Relaxed structures: Fm-3m Li2S(110) on F-43m InP(100)

3 cells of Li2S(110) on 4 of InP(100), with [001] along [001]; the film is strained by +4.0% and −1.9% in the plane and −0.3% along its normal. The learned potential PET-MAD placed the film on the substrate, for up to three pairs of terminations. DFT then relaxed up to 6 Å on each side of the interface, with the rest of the substrate held and the rest of the film rigid, and the same atoms of each slab alone.

The interface (32 In, 54 Li, 32 P and 27 S atoms), relaxed in r2SCAN+rVV10:
145
Lattice="4.162 4.162 0 -8.3241 8.3241 0 0 0 53.76" pbc="T T F"
In -0.001 0.005 7.06
In -4.163 4.167 7.06
P 0.001 2.387 7.267
P 0.001 5.946 7.265
P -4.161 6.549 7.267
P -4.161 10.108 7.265
In -2.08 6.242 8.82
In 2.078 6.243 8.821
In -6.242 10.404 8.82
In -2.084 10.405 8.821
P -2.088 4.161 10.308
P 2.088 4.16 10.309
P -6.25 8.323 10.308
P -2.074 8.322 10.309
In 0 0 11.772
In -4.162 4.162 11.772
In 0 4.162 11.772
In -4.162 8.324 11.772
P 0 2.081 13.243
P -4.162 6.243 13.243
P 0 6.243 13.243
P -4.162 10.405 13.243
In -2.081 2.081 14.715
In 2.081 2.081 14.715
In -6.243 6.243 14.715
In -2.081 6.243 14.715
P -2.081 4.162 16.186
P 2.081 4.162 16.186
P -6.243 8.324 16.186
P -2.081 8.324 16.186
In 0 0 17.658
In -4.162 4.162 17.658
In 0 4.162 17.658
In -4.162 8.324 17.658
P 0 2.081 19.129
P -4.162 6.243 19.129
P 0 6.243 19.129
P -4.162 10.405 19.129
In -2.081 2.081 20.601
In 2.081 2.081 20.601
In -6.243 6.243 20.601
In -2.081 6.243 20.601
P -2.081 4.162 22.072
P 2.081 4.162 22.072
P -6.243 8.324 22.072
P -2.081 8.324 22.072
In 0 0 23.544
In -4.162 4.162 23.544
In 0 4.162 23.544
In -4.162 8.324 23.544
P 0.013 6.226 24.972
P -4.169 6.259 24.971
P 0.041 2.094 25.054
P -4.196 10.39 25.053
In -2.078 6.241 26.4
In -2.086 2.088 26.46
In -2.069 10.391 26.459
In -6.238 10.399 26.635
P -2.482 4.183 27.941
P -1.67 8.298 27.942
P 2.288 4.256 28.095
P -6.439 8.22 28.097
In -0.121 4.361 28.491
In -4.028 8.109 28.494
Li -2.974 5.103 30.543
Li -1.159 7.335 30.547
Li 1.954 4.376 30.744
Li -6.088 8.061 30.747
S -0.545 4.906 30.984
S -3.587 7.527 30.98
Li -0.143 2.5 31.113
Li -3.982 9.928 31.126
S -6.222 10.382 31.108
S 0.018 8.296 32.714
Li 0.444 5.926 32.849
Li -4.568 6.505 32.849
S -1.333 1.394 32.855
Li -1.729 3.84 32.86
Li -2.396 8.591 32.861
S -2.789 11.04 32.858
Li 3.103 3.119 32.954
Li -7.224 9.319 32.955
Li -3.111 5.172 34.822
Li -1.01 7.259 34.822
Li -0.318 2.42 34.859
Li 1.755 4.5 34.865
S -0.672 4.845 34.852
S -3.45 7.586 34.852
Li -5.876 7.932 34.865
Li -3.803 10.012 34.86
S -6.222 10.378 34.93
Li -1.711 3.79 36.856
S 2.795 5.522 36.856
Li 0.366 5.867 36.856
Li -4.486 6.565 36.856
S 0.021 8.297 36.856
Li -2.409 8.642 36.856
Li -7.26 9.339 36.856
S -2.754 11.071 36.856
Li -5.184 11.416 36.856
Li -0.328 2.398 38.851
Li 1.757 4.484 38.851
S -0.673 4.828 38.851
Li -3.103 5.173 38.851
Li -1.017 7.258 38.851
S -3.448 7.603 38.851
Li -5.877 7.948 38.851
Li -3.792 10.033 38.851
S -6.222 10.378 38.851
Li -1.711 3.79 40.846
S 2.795 5.522 40.846
Li 0.366 5.867 40.846
Li -4.486 6.565 40.846
S 0.021 8.297 40.846
Li -2.409 8.642 40.846
Li -7.26 9.339 40.846
S -2.754 11.071 40.846
Li -5.184 11.416 40.846
Li -0.327 2.396 42.83
Li 1.758 4.485 42.829
S -0.673 4.827 42.806
Li -3.102 5.171 42.83
Li -1.016 7.259 42.829
S -3.448 7.602 42.806
Li -5.877 7.945 42.83
Li -3.791 10.034 42.829
S -6.222 10.376 42.806
Li -1.7 3.8 44.805
Li 0.348 5.849 44.808
Li -4.474 6.575 44.805
Li -2.427 8.624 44.808
Li -7.249 9.349 44.805
Li -5.202 11.398 44.808
S 2.794 5.519 44.869
S 0.019 8.294 44.869
S -2.755 11.069 44.869
Li -0.214 2.513 46.717
Li 1.635 4.362 46.715
Li -2.989 5.287 46.717
Li -1.14 7.136 46.715
Li -5.763 8.062 46.717
Li -3.914 9.911 46.715
S -0.675 4.824 46.755
S -3.45 7.598 46.755
S -6.225 10.373 46.755

The strained slab of Fm-3m Li2S(110) alone (54 Li and 27 S atoms), relaxed in r2SCAN+rVV10:
81
Lattice="4.162 4.162 0 -8.3241 8.3241 0 0 0 30.24" pbc="T T F"
S -0.671 4.824 7.218
S -3.442 7.596 7.218
S -6.218 10.37 7.219
Li -0.209 2.512 7.261
Li 1.641 4.36 7.256
Li -2.984 5.284 7.257
Li -1.133 7.136 7.257
Li -5.759 8.059 7.254
Li -3.909 9.909 7.261
S 2.8 5.518 9.104
S 0.025 8.293 9.102
S -2.75 11.067 9.103
Li -1.695 3.798 9.165
Li 0.358 5.851 9.162
Li -4.469 6.574 9.163
Li -2.415 8.628 9.162
Li -7.244 9.346 9.164
Li -5.192 11.4 9.164
Li -0.325 2.394 11.141
Li 1.763 4.483 11.141
Li -3.1 5.169 11.14
Li -1.013 7.257 11.142
Li -5.875 7.942 11.14
Li -3.787 10.031 11.142
S -0.668 4.826 11.164
S -3.443 7.601 11.165
S -6.218 10.375 11.165
Li -1.706 3.789 13.123
S 2.8 5.521 13.124
Li 0.37 5.866 13.123
Li -4.481 6.564 13.123
S 0.025 8.296 13.124
Li -2.404 8.641 13.123
Li -7.256 9.338 13.123
S -2.749 11.07 13.124
Li -5.179 11.415 13.123
Li -0.323 2.397 15.118
Li 1.762 4.482 15.118
S -0.668 4.827 15.118
Li -3.098 5.172 15.118
Li -1.013 7.257 15.118
S -3.443 7.602 15.118
Li -5.873 7.947 15.118
Li -3.787 10.032 15.118
S -6.218 10.377 15.118
Li -1.706 3.789 17.113
S 2.8 5.521 17.113
Li 0.37 5.866 17.113
Li -4.481 6.564 17.113
S 0.025 8.296 17.113
Li -2.404 8.641 17.113
Li -7.256 9.338 17.113
S -2.749 11.07 17.113
Li -5.179 11.415 17.113
Li -0.323 2.395 19.097
Li 1.763 4.484 19.097
S -0.668 4.826 19.073
Li -3.097 5.17 19.097
Li -1.012 7.258 19.097
S -3.443 7.601 19.073
Li -5.872 7.944 19.097
Li -3.786 10.033 19.097
S -6.218 10.375 19.073
Li -1.695 3.799 21.072
S 2.799 5.518 21.136
Li 0.352 5.848 21.076
Li -4.47 6.574 21.072
S 0.024 8.293 21.136
Li -2.422 8.623 21.076
Li -7.244 9.348 21.072
S -2.751 11.068 21.136
Li -5.197 11.397 21.076
Li -0.209 2.512 22.985
Li 1.64 4.361 22.982
S -0.671 4.823 23.022
Li -2.984 5.287 22.985
Li -1.135 7.135 22.982
S -3.445 7.597 23.022
Li -5.759 8.061 22.985
Li -3.91 9.91 22.982
S -6.22 10.372 23.022

The interface (32 In, 54 Li, 32 P and 27 S atoms), relaxed in r2SCAN+rVV10:
145
Lattice="4.162 4.162 0 -8.3241 8.3241 0 0 0 56" pbc="T T F"
P 0.004 6.188 7.423
P -4.158 10.35 7.423
In -1.606 6.25 9.246
In -5.768 10.412 9.246
In 1.603 6.253 9.256
In -2.56 10.415 9.256
P -2.086 4.17 10.657
P 2.081 4.167 10.654
P -6.248 8.332 10.657
P -2.081 8.329 10.654
In -0.002 4.137 12.148
In -4.164 8.3 12.148
In -0.003 0.025 12.152
In -4.165 4.187 12.152
P 0 2.081 13.617
P -4.162 6.243 13.617
P 0 6.243 13.617
P -4.162 10.405 13.617
In -2.081 2.081 15.088
In 2.081 2.081 15.088
In -6.243 6.243 15.088
In -2.081 6.243 15.088
P -2.081 4.162 16.56
P 2.081 4.162 16.56
P -6.243 8.324 16.56
P -2.081 8.324 16.56
In 0 0 18.031
In -4.162 4.162 18.031
In 0 4.162 18.031
In -4.162 8.324 18.031
P 0 2.081 19.503
P -4.162 6.243 19.503
P 0 6.243 19.503
P -4.162 10.405 19.503
In -2.081 2.081 20.974
In 2.081 2.081 20.974
In -6.243 6.243 20.974
In -2.081 6.243 20.974
P -2.081 4.162 22.446
P 2.081 4.162 22.446
P -6.243 8.324 22.446
P -2.081 8.324 22.446
In 0 0 23.917
In -4.162 4.162 23.917
In 0 4.162 23.917
In -4.162 8.324 23.917
P 0 2.081 25.389
P -4.162 6.243 25.389
P 0 6.243 25.389
P -4.162 10.405 25.389
In -6.239 10.335 26.799
In -2.092 2.146 26.859
In -2.086 6.224 26.864
In -6.235 6.268 26.925
P 2.125 4.127 28.209
P -2.052 8.28 28.338
P -1.895 4.175 28.412
P -6.017 8.39 28.397
In 0.086 0.364 29.484
In -4.057 4.536 29.641
In 0.282 3.699 29.855
In -3.881 8.295 30.137
P -4.982 6.279 30.995
P -0.384 1.865 31.356
S -3.883 9.464 32.459
Li -6.37 9.965 32.606
Li 1.548 6.267 32.671
S -0.879 6.629 32.655
Li -3.296 6.785 32.707
Li -1.365 8.973 32.805
Li -4.157 11.912 32.781
S 1.868 3.959 32.948
Li -0.453 4.279 32.913
Li -4.772 8.383 34.583
Li -1.932 5.638 34.739
S -4.391 5.947 34.743
Li 0.147 7.664 34.685
S -7.157 8.736 34.714
Li -2.618 10.53 34.739
Li 0.839 2.856 34.804
S -1.605 3.229 34.758
Li 2.907 4.986 34.795
Li -0.561 4.253 36.74
Li 1.516 6.34 36.737
S -0.912 6.673 36.727
Li -3.356 7.01 36.707
Li -1.243 9.087 36.718
S -3.683 9.436 36.657
Li -6.1 9.77 36.711
Li -4.031 11.87 36.722
S 1.872 3.895 36.776
Li 0.83 2.856 38.723
S -1.6 3.201 38.724
Li 2.907 4.933 38.724
Li -1.945 5.631 38.723
S -4.375 5.976 38.724
Li 0.132 7.708 38.724
Li -4.719 8.405 38.723
S -7.15 8.75 38.724
Li -2.643 10.482 38.724
S 1.868 3.894 40.718
Li -0.562 4.239 40.718
Li 1.524 6.324 40.718
S -0.907 6.669 40.718
Li -3.336 7.014 40.718
Li -1.251 9.099 40.718
S -3.682 9.444 40.718
Li -6.111 9.789 40.718
Li -4.026 11.874 40.718
Li 0.83 2.856 42.713
S -1.6 3.201 42.713
Li 2.907 4.933 42.713
Li -1.945 5.631 42.713
S -4.375 5.976 42.713
Li 0.132 7.708 42.713
Li -4.719 8.405 42.713
S -7.15 8.75 42.713
Li -2.643 10.482 42.713
S 1.868 3.893 44.673
Li -0.561 4.237 44.697
Li 1.525 6.326 44.697
S -0.907 6.668 44.673
Li -3.336 7.011 44.697
Li -1.25 9.1 44.697
S -3.682 9.443 44.673
Li -6.111 9.786 44.697
Li -4.025 11.875 44.697
Li 0.841 2.866 46.672
S -1.602 3.198 46.736
Li 2.889 4.915 46.676
Li -1.933 5.641 46.672
S -4.376 5.973 46.736
Li 0.114 7.69 46.676
Li -4.708 8.415 46.672
S -7.151 8.748 46.736
Li -2.661 10.464 46.676
S 1.866 3.89 48.622
Li -0.448 4.354 48.585
Li 1.401 6.202 48.582
S -0.909 6.664 48.622
Li -3.222 7.128 48.585
Li -1.373 8.977 48.582
S -3.684 9.439 48.622
Li -5.997 9.903 48.585
Li -4.148 11.752 48.582
